Relaxed crystal structures

Ba2CaMgAl2F14 (C2/c), relaxed in r2SCAN:
{"group": "C2/c", "cell": {"a": 13.57, "b": 5.198, "c": 14.58, "beta": 92.08}, "sites": [["Ba", "8f", 0.192, 0.4618, 0.1179], ["Ca", "4e", 0, 0.938, 0.25], ["Mg", "4a", 0, 0, 0], ["Al", "8f", 0.116, 0.4949, 0.3785], ["F", "8f", 0.0072, 0.4403, 0.6592], ["F", "8f", 0.0663, 0.0522, 0.1192], ["F", "8f", 0.0783, 0.3124, 0.4765], ["F", "8f", 0.1124, 0.2114, 0.9492], ["F", "8f", 0.1271, 0.218, 0.3063], ["F", "8f", 0.1587, 0.3017, 0.7847], ["F", "8f", 0.2406, 0.459, 0.422]]}

Ba3AlSb3 (Cmce), relaxed in r2SCAN:
{"group": "Cmce", "cell": {"a": 21.295, "b": 7.254, "c": 14.205}, "sites": [["Ba", "8f", 0, 0.1845, 0.1478], ["Ba", "16g", 0.1746, 0.1948, 0.8708], ["Al", "8d", 0.415, 0, 0], ["Sb", "8f", 0, 0.2032, 0.3991], ["Sb", "16g", 0.1586, 0.1997, 0.6192]]}

NaBa2Al2H11 (I4/mmm), relaxed in r2SCAN:
{"group": "I4/mmm", "cell": {"a": 5.581, "c": 14.243}, "sites": [["Na", "2a", 0, 0, 0], ["Ba", "4d", 0, 0.5, 0.25], ["Al", "4e", 0, 0, 0.3846], ["H", "2b", 0, 0, 0.5], ["H", "4e", 0, 0, 0.2588], ["H", "16m", 0.2212, 0.2212, 0.3774]]}

Ba3AlS4Cl (Pnma), relaxed in r2SCAN:
{"group": "Pnma", "cell": {"a": 12.315, "b": 9.595, "c": 8.495}, "sites": [["Ba", "4c", 0.0212, 0.25, 0.0879], ["Ba", "8d", 0.1674, 0.0213, 0.5875], ["Al", "4c", 0.3943, 0.25, 0.8115], ["S", "4c", 0.2161, 0.25, 0.8652], ["S", "4c", 0.492, 0.25, 0.0339], ["S", "8d", 0.0725, 0.5512, 0.1885], ["Cl", "4c", 0.2698, 0.25, 0.3334]]}
